Relaxed surfaces of P9In6Cd2Sn2As (P1)

Miller indices refer to the conventional cell with roughly a = 5.9 Å, b = 5.9 Å, c = 14.9 Å, alpha = 101.4°, beta = 90.0°, gamma = 90.0°. A slab's termination, or an adsorbate's site, needn't be the most stable one. Unless it was free, the lattice is the bulk crystal's, which may come from another functional.

A (2-21) slab (5 As, 10 Cd, 30 In, 45 P and 10 Sn atoms), relaxed in r2SCAN+rVV10 with the first 20 atoms held:
100
Lattice="8.3631 0 0 0.0347 29.3022 0 0 0 22.8305" pbc="T T F"
In 4.165 1.429 11.405
In 8.35 1.477 11.427
P 2.088 2.919 11.4
P 6.245 2.917 11.432
In 0.008 7.372 11.379
P 6.279 8.829 11.372
In 4.194 13.152 11.422
In 8.364 13.203 11.411
P 2.121 14.631 11.393
P 6.254 14.651 11.439
Cd 4.277 19.013 11.417
Sn 8.361 19.009 11.415
As 2.112 20.501 11.41
P 6.339 20.511 11.42
Cd 0.034 24.894 11.417
Sn 4.195 24.945 11.414
P 2.121 26.374 11.404
P 6.287 26.355 11.429
In 4.191 7.36 11.451
P 2.106 8.826 11.458
P 2.065 8.99 6.837
P 6.298 3.028 6.859
As 6.236 20.712 6.93
P 6.293 14.827 7.005
P 2.186 20.649 7.02
P 2.065 26.535 7.037
P 6.353 26.537 7.023
P 2.066 3.107 7.133
P 6.294 8.988 7.145
P 2.086 14.768 7.059
In 4.243 1.882 7.645
In 4.081 7.791 7.619
Cd 4.214 25.307 7.64
In 8.3 1.802 7.663
In 0.102 7.721 7.656
In 8.339 13.544 7.673
In 4.221 13.586 7.687
Cd 0.049 19.448 7.651
Sn 4.188 19.417 7.71
Sn 8.385 25.34 7.697
Cd 6.347 4.211 9.169
Cd 2.095 10.124 9.187
In 2.147 21.983 9.212
Sn 2.071 4.388 9.31
As 4.237 5.822 9.312
P 8.358 5.825 9.326
Sn 6.275 10.293 9.298
P 4.164 11.67 9.33
In 2.068 16.082 9.26
In 6.299 16.064 9.262
P 4.191 17.521 9.322
P 8.358 17.567 9.341
In 6.288 21.955 9.28
P 0.031 23.421 9.279
In 2.12 27.817 9.263
In 6.295 27.777 9.274
P 4.224 29.27 9.292
P 0.027 11.667 9.354
P 4.223 23.462 9.374
P 8.373 29.262 9.382
Sn 6.245 4.388 13.521
As 0.052 5.818 13.506
P 4.173 5.829 13.515
Sn 2.09 10.292 13.53
P 4.208 11.662 13.502
P 8.344 11.673 13.479
In 2.071 16.071 13.544
P 4.19 17.521 13.51
P 8.367 17.567 13.49
P 4.217 23.46 13.453
P 0.04 29.265 13.472
P 4.192 29.267 13.519
Cd 6.28 10.123 13.648
In 6.302 16.075 13.597
In 2.143 21.978 13.613
In 6.284 21.957 13.556
P 0.028 23.42 13.553
In 2.118 27.781 13.571
In 6.295 27.813 13.562
Cd 2.163 4.212 13.664
In 4.151 13.581 15.144
Sn 4.18 19.418 15.121
Sn 8.384 25.34 15.135
In 0.056 1.837 15.161
In 4.117 1.848 15.197
In 4.281 7.732 15.177
In 8.261 7.777 15.209
In 0.042 13.55 15.159
Cd 0.053 19.449 15.18
Cd 4.22 25.301 15.189
P 6.269 3.111 15.701
P 2.102 8.988 15.684
P 2.087 14.844 15.81
P 6.288 14.751 15.788
P 2.184 20.657 15.813
P 2.068 26.515 15.806
P 6.352 26.549 15.8
As 6.234 20.705 15.901
P 2.081 3.026 15.973
P 6.253 8.986 15.996

A (2-21) slab (5 As, 10 Cd, 30 In, 45 P and 10 Sn atoms), relaxed in r2SCAN+rVV10 with the first 40 atoms held:
100
Lattice="8.3631 0 0 0.0347 29.3022 0 0 0 24.9016" pbc="T T F"
In 4.165 1.429 11.405
In 8.35 1.477 11.427
P 2.088 2.919 11.4
P 6.245 2.917 11.432
In 0.008 7.372 11.379
P 6.279 8.829 11.372
In 4.194 13.152 11.422
In 8.364 13.203 11.411
P 2.121 14.631 11.393
P 6.254 14.651 11.439
Cd 4.277 19.013 11.417
Sn 8.361 19.009 11.415
As 2.112 20.501 11.41
P 6.339 20.511 11.42
Cd 0.034 24.894 11.417
Sn 4.195 24.945 11.414
P 2.121 26.374 11.404
P 6.287 26.355 11.429
In 4.191 7.36 11.451
P 2.106 8.826 11.458
P 4.145 0 13.53
Cd 2.168 4.362 13.508
Sn 6.252 4.358 13.506
As 8.366 5.85 13.501
P 4.23 5.859 13.511
Cd 6.288 10.243 13.508
Sn 2.085 10.293 13.505
P 4.178 11.704 13.52
P 8.375 11.723 13.495
In 2.09 16.08 13.496
In 6.275 16.128 13.518
P 4.171 17.568 13.523
P 8.376 17.571 13.491
In 2.117 22.011 13.542
In 6.297 22.024 13.47
P 0.032 23.478 13.549
P 4.205 23.48 13.463
In 2.12 27.803 13.513
In 6.289 27.854 13.502
P 0.047 29.282 13.484
P 6.297 3.062 6.869
P 2.05 9.149 6.957
P 2.079 26.677 6.992
P 6.321 26.69 6.969
P 2.06 3.137 7.132
P 6.287 9.057 7.306
Sn 8.372 25.523 7.514
In 4.234 1.939 7.631
Cd 4.208 25.469 7.555
In 8.301 1.851 7.653
In 0.113 7.853 7.738
In 4.052 7.94 7.703
P 8.363 23.519 9.035
P 4.213 17.824 9.082
Cd 6.339 4.269 9.192
P 4.209 11.946 9.217
P 8.33 11.967 9.219
P 8.369 17.797 9.222
P 4.217 23.542 9.227
P 4.184 -0.001 9.268
Sn 2.07 4.424 9.327
As 4.227 5.859 9.287
P 8.359 5.852 9.313
Cd 2.077 10.415 9.293
In 6.288 27.837 9.316
In 2.118 27.879 9.307
Sn 6.274 10.509 9.404
P 8.369 29.283 9.365
In 6.323 22.249 9.696
In 2.074 22.304 9.656
In 6.207 16.509 9.768
In 2.193 16.552 9.787
In 0.042 13.61 15.139
In 4.151 13.627 15.129
Cd 0.045 19.481 15.149
Sn 4.177 19.473 15.106
Cd 4.212 25.304 15.28
P 6.337 8.599 15.381
P 2.088 2.869 15.594
P 6.266 2.91 15.573
In 4.119 7.407 15.625
P 1.968 26.282 15.583
P 6.45 26.303 15.553
In 4.193 1.446 15.698
In 8.34 1.437 15.658
In 0.188 7.45 15.728
P 2.162 9.058 15.702
P 6.285 14.842 15.734
P 2.089 14.924 15.782
P 2.171 20.72 15.752
As 6.236 20.782 15.825
Sn 8.374 24.558 15.95
Sn 2.104 4.788 17.201
Cd 6.328 4.852 17.213
In 2.085 28.231 17.186
In 6.334 28.205 17.2
P 4.184 0.077 17.86
P 8.347 0.173 17.894
P 0.104 6.004 17.861
As 4.15 6.067 17.952

A (2-21) slab (5 As, 10 Cd, 30 In, 45 P and 10 Sn atoms), relaxed in r2SCAN+rVV10 with the first 40 atoms held:
100
Lattice="8.3631 0 0 0.0347 29.3022 0 0 0 24.9016" pbc="T T F"
In 4.165 1.429 11.405
In 8.35 1.477 11.427
P 2.088 2.919 11.4
P 6.245 2.917 11.432
In 0.008 7.372 11.379
P 6.279 8.829 11.372
In 4.194 13.152 11.422
In 8.364 13.203 11.411
P 2.121 14.631 11.393
P 6.254 14.651 11.439
Cd 4.277 19.013 11.417
Sn 8.361 19.009 11.415
As 2.112 20.501 11.41
P 6.339 20.511 11.42
Cd 0.034 24.894 11.417
Sn 4.195 24.945 11.414
P 2.121 26.374 11.404
P 6.287 26.355 11.429
In 4.191 7.36 11.451
P 2.106 8.826 11.458
P 4.145 0 13.53
Cd 2.168 4.362 13.508
Sn 6.252 4.358 13.506
As 8.366 5.85 13.501
P 4.23 5.859 13.511
Cd 6.288 10.243 13.508
Sn 2.085 10.293 13.505
P 4.178 11.704 13.52
P 8.375 11.723 13.495
In 2.09 16.08 13.496
In 6.275 16.128 13.518
P 4.171 17.568 13.523
P 8.376 17.571 13.491
In 2.117 22.011 13.542
In 6.297 22.024 13.47
P 0.032 23.478 13.549
P 4.205 23.48 13.463
In 2.12 27.803 13.513
In 6.289 27.854 13.502
P 0.047 29.282 13.484
P 6.299 3.06 6.867
P 2.052 9.102 6.929
P 2.08 26.676 6.992
P 6.322 26.691 6.969
P 2.061 3.137 7.129
P 6.287 9.045 7.284
Sn 8.373 25.525 7.517
In 4.236 1.94 7.629
Cd 4.21 25.469 7.555
In 8.304 1.85 7.651
In 0.104 7.831 7.722
In 4.061 7.916 7.69
P 8.364 23.518 9.035
P 4.212 17.825 9.082
Cd 6.341 4.265 9.191
P 8.369 17.797 9.222
P 4.218 23.542 9.226
P 4.185 -0.001 9.267
Sn 2.071 4.423 9.325
P 8.359 5.846 9.315
As 4.231 5.852 9.293
Cd 2.075 10.373 9.253
P 4.193 11.869 9.263
P 8.347 11.9 9.26
In 6.289 27.839 9.317
In 2.119 27.88 9.307
Sn 6.279 10.488 9.385
P 8.371 29.282 9.365
In 6.324 22.249 9.696
In 2.075 22.304 9.656
In 6.207 16.512 9.771
In 2.192 16.554 9.79
In 0.042 13.607 15.141
In 4.147 13.625 15.131
Cd 0.045 19.48 15.15
Sn 4.177 19.473 15.107
Cd 4.212 25.305 15.281
P 6.309 8.714 15.489
P 2.085 2.873 15.593
P 6.264 2.917 15.578
In 4.137 7.432 15.613
P 1.967 26.283 15.584
P 6.45 26.303 15.554
In 8.337 1.441 15.656
In 4.191 1.45 15.697
In 0.126 7.469 15.696
P 2.14 9.037 15.68
P 6.283 14.841 15.732
P 2.087 14.926 15.782
P 2.172 20.719 15.752
As 6.237 20.781 15.825
Sn 8.374 24.558 15.951
Sn 2.092 4.807 17.183
Cd 6.317 4.865 17.211
In 2.084 28.235 17.184
In 6.335 28.208 17.198
P 0.093 6.029 17.843
P 4.184 0.08 17.858
P 8.346 0.178 17.892
As 4.138 6.086 17.942

A (01-3) slab (3 As, 6 Cd, 18 In, 27 P and 6 Sn atoms), relaxed in r2SCAN+rVV10 with the first 20 atoms held:
60
Lattice="5.9127 0 0 -0.0105 20.8257 0 0 0 24.887" pbc="T T F"
In 4.421 2.074 11.378
P 5.904 4.157 11.399
Cd 4.437 6.254 11.407
P 0.031 8.323 11.351
In 4.405 10.36 11.38
As 5.902 12.5 11.404
Sn 4.411 14.615 11.41
P 5.89 16.662 11.408
In 4.424 18.747 11.374
P 5.897 20.82 11.428
Sn 1.463 4.125 13.442
In 1.501 8.303 13.435
P 2.938 18.752 13.447
In 1.481 0.008 13.495
P 2.954 2.089 13.474
P 2.92 6.18 13.469
P 2.984 10.373 13.496
Cd 1.525 12.462 13.536
P 2.94 14.59 13.462
In 1.449 16.669 13.498
As 0.091 16.736 6.831
P 0.236 12.559 6.933
P 0.117 4.184 7.042
P 0.208 8.316 7.061
P 0.118 20.818 7.09
Cd 4.871 10.48 7.607
In 4.803 2.124 7.689
In 4.795 6.294 7.699
In 4.838 14.525 7.657
Sn 4.781 18.76 7.707
Sn 1.446 8.367 9.229
In 1.441 12.48 9.165
Cd 1.396 16.627 9.226
In 1.473 0.03 9.311
P 2.904 2.128 9.316
In 1.418 4.222 9.252
P 2.897 6.285 9.343
P 2.937 10.399 9.281
P 2.944 14.591 9.34
P 2.895 18.738 9.324
P 5.901 4.126 15.502
P 5.839 12.463 15.544
P 5.852 20.822 15.547
In 4.329 6.186 15.645
As 0.017 8.275 15.616
Sn 4.399 10.37 15.621
In 4.363 14.529 15.611
P 5.853 16.618 15.565
In 4.419 18.711 15.561
Cd 4.363 2.095 15.666
Sn 1.838 20.821 17.145
In 1.86 4.148 17.205
In 1.819 12.445 17.19
In 1.841 16.631 17.191
Cd 2.013 8.218 17.351
P 3.182 10.438 17.806
P 3.064 14.562 17.824
P 3.081 18.766 17.788
P 3.004 1.984 17.919
P 3.222 6.075 17.93

A (012) slab (3 As, 6 Cd, 18 In, 27 P and 6 Sn atoms), relaxed in r2SCAN+rVV10 with the first 20 atoms held:
60
Lattice="5.9127 0 0 -0.0137 20.8079 0 0 0 24.8733" pbc="T T F"
As 0 0.088 11.378
Cd 1.535 2.219 11.396
P 5.9 4.253 11.381
In 1.459 6.342 11.355
P 5.906 8.434 11.388
In 1.48 10.501 11.355
P 5.902 12.567 11.391
Sn 1.461 14.61 11.404
P 0.029 16.681 11.391
In 1.498 18.764 11.391
Sn 4.421 4.274 13.428
P 2.95 6.326 13.434
P 2.948 10.473 13.438
P 2.952 14.661 13.44
In 4.415 0.083 13.518
P 2.995 2.199 13.485
In 4.433 8.399 13.462
In 4.419 12.566 13.474
Cd 4.435 16.755 13.459
P 2.917 18.818 13.514
As 5.623 16.628 6.836
P 5.852 12.474 6.942
P 5.692 0.079 7.045
P 5.784 4.24 7.008
P 5.769 8.426 7.061
In 1.094 14.636 7.643
Cd 1.053 18.745 7.599
In 1.084 2.119 7.676
In 1.102 6.296 7.66
Sn 1.089 10.484 7.711
Sn 4.436 0.028 9.207
In 4.489 4.187 9.219
Cd 4.497 12.602 9.196
In 4.508 16.726 9.217
P 3.004 2.128 9.296
P 2.992 6.276 9.299
In 4.419 8.375 9.28
P 2.999 10.495 9.297
P 2.967 18.778 9.29
P 2.957 14.639 9.359
P 0.033 8.412 15.526
In 1.461 10.526 15.546
P 0.032 12.623 15.534
P 0.045 16.76 15.53
P 0.023 0.082 15.588
As 0.023 4.275 15.556
In 1.533 14.705 15.594
Sn 1.484 18.847 15.622
In 1.575 2.116 15.66
Cd 1.604 6.371 15.655
Sn 4.062 8.406 17.148
In 4.053 12.598 17.17
In 4.052 16.776 17.164
Cd 4.019 0.167 17.279
In 3.96 4.24 17.263
P 2.809 10.464 17.767
P 2.821 14.658 17.813
P 2.735 18.81 17.787
P 2.697 2.227 17.936
P 2.876 6.446 17.953

A (102) slab (6 As, 12 Cd, 36 In, 54 P and 12 Sn atoms), relaxed in r2SCAN+rVV10 with the first 46 atoms held:
120
Lattice="11.8304 0 0 -2.9438 18.8205 0 0 0 28.1886" pbc="T T F"
In 1.512 2.967 11.583
In 7.428 2.967 11.583
As 0.008 0.842 11.793
As 5.923 0.842 11.793
Cd -1.41 17.541 12.054
Cd 4.505 17.541 12.054
P 2.941 15.528 12.249
P 8.857 15.528 12.249
In -1.482 13.475 12.5
In 4.433 13.475 12.5
P 2.997 11.386 12.707
P 8.912 11.386 12.707
In 4.442 9.302 12.936
In 10.357 9.302 12.936
P 2.948 7.249 13.173
P 8.863 7.249 13.173
Cd 4.449 5.181 13.41
Cd 10.364 5.181 13.41
P 2.94 3.133 13.694
P 8.855 3.133 13.694
In 4.419 1.069 13.917
In 10.334 1.069 13.917
P 0.047 17.79 14.13
P 5.962 17.79 14.13
Sn 1.48 15.726 14.298
Sn 7.395 15.726 14.298
P 0.023 13.678 14.547
P 5.939 13.678 14.547
In 1.489 11.594 14.757
In 7.404 11.594 14.757
P -0.027 9.547 15.019
P 5.888 9.547 15.019
In 1.484 7.496 15.256
In 7.399 7.496 15.256
P 0.019 5.413 15.481
P 5.934 5.413 15.481
Sn 1.478 3.376 15.73
Sn 7.394 3.376 15.73
P 0.037 1.322 15.945
P 5.952 1.322 15.945
In -1.432 18.077 16.186
In 4.483 18.077 16.186
As 2.979 15.951 16.396
As 8.894 15.951 16.396
Cd -1.41 13.829 16.657
Cd 4.505 13.829 16.657
P 5.682 0.322 7.486
P 11.665 0.669 7.511
As 0.887 5.571 7.538
Cd 1.011 2.925 7.896
P 2.827 15.026 7.923
P 8.755 15.215 7.918
Cd 7.39 1.887 8.195
P 2.665 10.954 8.292
P 8.637 11.067 8.31
In -1.905 17.4 8.326
In 4.057 17.13 8.377
P 8.66 6.853 8.827
In 4.034 12.983 8.774
In -1.905 13.139 8.756
P 2.572 6.595 8.922
Cd 4.01 9.047 9.119
Cd 9.908 9.066 9.11
In 10.595 5.285 9.208
P 3.011 2.641 9.499
Sn 10.373 0.77 9.65
P 9.09 2.966 9.558
Sn 4.441 0.589 9.679
In 4.151 4.834 9.772
P 0.042 17.385 9.94
P 5.993 17.484 9.945
In 1.499 15.269 10.102
In 7.418 15.341 10.09
P -0.003 13.239 10.423
P 5.92 13.267 10.424
In 7.446 11.175 10.547
In 1.528 11.154 10.573
P -0.009 9.104 10.833
P 5.906 9.059 10.825
Sn 7.513 7.096 11.02
Sn 1.415 7.057 11.186
P 0.015 5.012 11.415
P 6.019 5.069 11.371
P 8.867 11.819 16.809
P 2.906 11.83 16.876
In -1.413 9.83 17.163
In 4.557 9.922 17.229
P 8.957 7.712 17.283
P 3.056 7.766 17.309
In 10.395 5.635 17.61
In 4.466 5.662 17.609
P 2.996 3.539 17.76
P 8.899 3.551 17.765
Cd 4.5 1.481 18.104
Cd 10.445 1.524 18.111
P 0.034 18.212 18.28
P 5.93 18.319 18.273
In 7.289 16.188 18.495
In 1.407 16.062 18.554
P 5.977 14.056 18.727
P 0.062 13.909 18.756
In 1.119 7.802 18.947
In 7.071 7.907 18.96
Sn 7.591 12.089 18.986
Sn 1.56 11.811 19.064
In 1.094 3.675 19.423
In 6.99 3.77 19.411
P -0.135 9.946 19.374
P 5.957 10.133 19.455
P -0.162 5.81 19.84
P 5.752 5.911 19.823
Sn -1.878 18.347 19.846
Sn 4.002 18.455 19.828
In -2.15 14.04 19.95
In 3.99 14.149 20.294
P -0.072 1.641 20.391
P 5.815 1.742 20.375
P 8.718 16.348 20.66
P 2.853 16.432 20.674
As 2.973 11.999 21.16

A (10-2) slab (6 As, 12 Cd, 36 In, 54 P and 12 Sn atoms), relaxed in r2SCAN+rVV10 with the first 46 atoms held:
120
Lattice="11.8304 0 0 -2.9464 18.8357 0 0 0 28.1774" pbc="T T F"
P 0.037 12.426 11.497
P 5.952 12.426 11.497
Cd -1.467 14.479 11.789
Cd 4.449 14.479 11.789
P 0.018 16.552 11.999
P 5.933 16.552 11.999
In -1.474 18.601 12.26
In 4.441 18.601 12.26
P 2.918 1.853 12.461
P 8.833 1.853 12.461
In 1.463 3.936 12.688
In 7.378 3.936 12.688
P 2.968 5.979 12.922
P 8.883 5.979 12.922
Cd 1.534 8.074 13.219
Cd 7.449 8.074 13.219
P 2.991 10.156 13.413
P 8.906 10.156 13.413
In 1.512 12.226 13.567
In 7.427 12.226 13.567
P 2.939 14.324 13.851
P 8.854 14.324 13.851
Sn 1.478 16.366 14.043
Sn 7.393 16.366 14.043
P 2.947 18.4 14.316
P 8.862 18.4 14.316
In 4.429 1.652 14.515
In 10.344 1.652 14.515
P 0.026 3.697 14.774
P 5.942 3.697 14.774
In 4.433 5.745 15.003
In 10.348 5.745 15.003
P -0.03 7.839 15.228
P 5.885 7.839 15.228
Sn -1.492 9.885 15.467
Sn 4.423 9.885 15.467
As 0.007 11.982 15.689
As 5.922 11.982 15.689
In -1.497 14.107 15.916
In 4.419 14.107 15.916
P 0.036 16.142 16.096
P 5.951 16.142 16.096
Cd -1.467 18.195 16.388
Cd 4.448 18.195 16.388
P 2.964 1.433 16.598
P 8.879 1.433 16.598
P 0.298 12.984 7.243
P 5.87 12.632 7.324
P 0.142 17.036 7.699
P 6.045 16.962 7.693
Cd -1.412 11.427 7.895
P 9.077 2.239 8.074
P 3.15 2.296 8.082
In 4.89 14.772 8.076
In -1.083 14.933 8.161
In 1.876 0.229 8.544
In 7.806 0.163 8.532
P 9.133 6.349 8.596
P 3.194 6.434 8.639
Cd 7.781 4.191 8.93
Cd 1.872 4.273 8.937
P 3.104 10.643 9.008
P 8.705 10.513 9.343
Sn 7.223 12.612 9.314
In 7.69 8.161 9.421
In 1.942 8.447 9.427
Sn 1.552 12.585 9.428
P 8.817 14.603 9.744
P 2.935 14.681 9.726
In 7.399 16.742 9.839
In 1.492 16.778 9.858
P 5.906 0.002 10.196
P 8.869 18.81 10.199
In 10.277 2.041 10.291
In 4.36 2.063 10.291
P -0.032 4.094 10.621
P 5.885 4.11 10.625
Sn 4.386 6.12 10.802
Sn 10.317 6.112 10.803
As -0.04 8.244 11.089
As 5.815 8.273 11.156
In 4.358 10.484 11.22
In -1.477 10.406 11.339
In 7.387 3.457 16.819
In 1.39 3.395 16.931
P 2.843 5.55 17.033
P 8.803 5.569 17.077
In 1.408 7.643 17.348
In 7.341 7.645 17.344
P 2.928 9.712 17.522
P 8.845 9.713 17.525
Cd 1.448 11.78 17.917
Cd 7.367 11.779 17.91
P 2.933 13.883 18.002
P 8.864 13.862 18.007
In 1.482 15.999 18.221
In 7.421 15.972 18.196
P 2.885 18.117 18.42
P 8.831 18.062 18.458
Sn 10.38 1.343 18.667
In 10.729 5.424 18.703
In 4.66 5.688 18.726
Sn 4.221 1.297 18.778
P 5.746 3.375 18.846
P 0.117 3.265 19.165
In -1.078 9.513 19.164
In 4.826 9.576 19.167
P 0.188 7.394 19.603
P 6.118 7.467 19.638
Sn -1.093 13.634 19.606
Sn 4.792 13.624 19.599
In 4.789 17.801 19.996
P 0.061 11.538 20.147
In -1.07 17.97 20.088
P 5.986 11.565 20.16
Cd 7.409 2.414 20.314
As 6.104 15.617 20.535
As 0.162 15.666 20.539
P 9.17 0.873 20.884
P 3.042 1.147 20.885
